Relaxed structures from a DFT study of CH adsorbed on Rh(111)

They can include metastable forms and reference structures, such as a clean host or a free molecule. Learned potentials proposed many of the starting structures, and made any amorphous part.

A slab (CHRh64), relaxed in rev-vdW-DF2 with the first 32 atoms held:
66
Lattice="10.7803 0 0 -5.3901 9.336 0 0 0 22.5" pbc="T T F"
Rh 0 1.556 6
Rh 2.695 1.556 6
Rh 5.39 1.556 6
Rh 8.085 1.556 6
Rh -1.347 3.89 6
Rh 1.347 3.89 6
Rh 4.043 3.89 6
Rh 6.738 3.89 6
Rh -2.695 6.224 6
Rh 0 6.224 6
Rh 2.695 6.224 6
Rh 5.39 6.224 6
Rh -4.043 8.558 6
Rh -1.348 8.558 6
Rh 1.348 8.558 6
Rh 4.043 8.558 6
Rh 1.347 0.778 8.2
Rh 4.043 0.778 8.2
Rh 6.738 0.778 8.2
Rh 9.433 0.778 8.2
Rh 0 3.112 8.2
Rh 2.695 3.112 8.2
Rh 5.39 3.112 8.2
Rh 8.085 3.112 8.2
Rh -1.347 5.446 8.2
Rh 1.347 5.446 8.2
Rh 4.043 5.446 8.2
Rh 6.738 5.446 8.2
Rh -2.695 7.78 8.2
Rh 0 7.78 8.2
Rh 2.695 7.78 8.2
Rh 5.39 7.78 8.2
Rh 2.692 0.002 10.362
Rh 10.774 0.002 10.362
Rh 1.343 2.338 10.362
Rh 4.038 2.337 10.37
Rh 6.733 2.334 10.366
Rh 9.425 2.338 10.366
Rh -2.698 4.672 10.366
Rh 0.006 4.674 10.372
Rh 2.683 4.674 10.365
Rh 5.383 4.672 10.364
Rh -1.344 7.01 10.366
Rh 1.341 7.006 10.355
Rh 4.031 7.009 10.365
Rh 6.733 7.004 10.37
Rh -0.005 9.329 10.366
Rh 2.693 9.327 10.372
Rh -0.008 1.561 12.528
Rh 2.688 1.563 12.53
Rh 5.387 1.56 12.537
Rh 8.075 1.561 12.536
Rh -1.357 3.896 12.536
Rh 1.342 3.856 12.53
Rh 4.036 3.893 12.538
Rh 6.73 3.894 12.531
Rh -2.7 6.224 12.537
Rh 5.384 6.228 12.538
Rh -4.052 8.561 12.53
Rh -1.395 8.585 12.528
Rh 4.07 8.58 12.53
Rh -0.052 6.205 12.613
Rh 2.741 6.198 12.612
Rh 1.338 8.612 12.614
C 1.349 7.001 13.748
H 1.345 7.002 14.852

A slab (CHRh64), relaxed in rev-vdW-DF2 with the first 32 atoms held:
66
Lattice="10.7803 0 0 -5.3901 9.336 0 0 0 22.5" pbc="T T F"
Rh 0 1.556 6
Rh 2.695 1.556 6
Rh 5.39 1.556 6
Rh 8.085 1.556 6
Rh -1.347 3.89 6
Rh 1.347 3.89 6
Rh 4.043 3.89 6
Rh 6.738 3.89 6
Rh -2.695 6.224 6
Rh 0 6.224 6
Rh 2.695 6.224 6
Rh 5.39 6.224 6
Rh -4.043 8.558 6
Rh -1.348 8.558 6
Rh 1.348 8.558 6
Rh 4.043 8.558 6
Rh 1.347 0.778 8.2
Rh 4.043 0.778 8.2
Rh 6.738 0.778 8.2
Rh 9.433 0.778 8.2
Rh 0 3.112 8.2
Rh 2.695 3.112 8.2
Rh 5.39 3.112 8.2
Rh 8.085 3.112 8.2
Rh -1.347 5.446 8.2
Rh 1.347 5.446 8.2
Rh 4.043 5.446 8.2
Rh 6.738 5.446 8.2
Rh -2.695 7.78 8.2
Rh 0 7.78 8.2
Rh 2.695 7.78 8.2
Rh 5.39 7.78 8.2
Rh 6.725 2.341 10.35
Rh 2.686 0.006 10.366
Rh 5.39 0.004 10.365
Rh 8.087 0.007 10.376
Rh 10.771 0.005 10.373
Rh 1.349 2.34 10.352
Rh 4.038 2.339 10.369
Rh 9.428 2.329 10.375
Rh -0.005 4.665 10.367
Rh 2.693 4.669 10.367
Rh 5.383 4.669 10.369
Rh 8.082 4.666 10.365
Rh -1.354 7.006 10.36
Rh 1.347 7.007 10.367
Rh 4.038 6.997 10.352
Rh 6.728 7.007 10.366
Rh 2.673 1.559 12.53
Rh 5.397 1.558 12.529
Rh -1.358 3.938 12.537
Rh 1.333 3.882 12.527
Rh 4.036 3.894 12.535
Rh 6.739 3.883 12.529
Rh -2.704 6.226 12.527
Rh 0 6.224 12.528
Rh 2.695 6.241 12.527
Rh 5.376 6.241 12.53
Rh -4.009 8.539 12.539
Rh 1.301 8.542 12.537
Rh -1.354 8.565 12.527
Rh 0.007 1.561 12.64
Rh 8.059 1.571 12.649
Rh 4.042 8.549 12.641
C 9.418 0.786 13.837
H 9.418 0.787 14.94
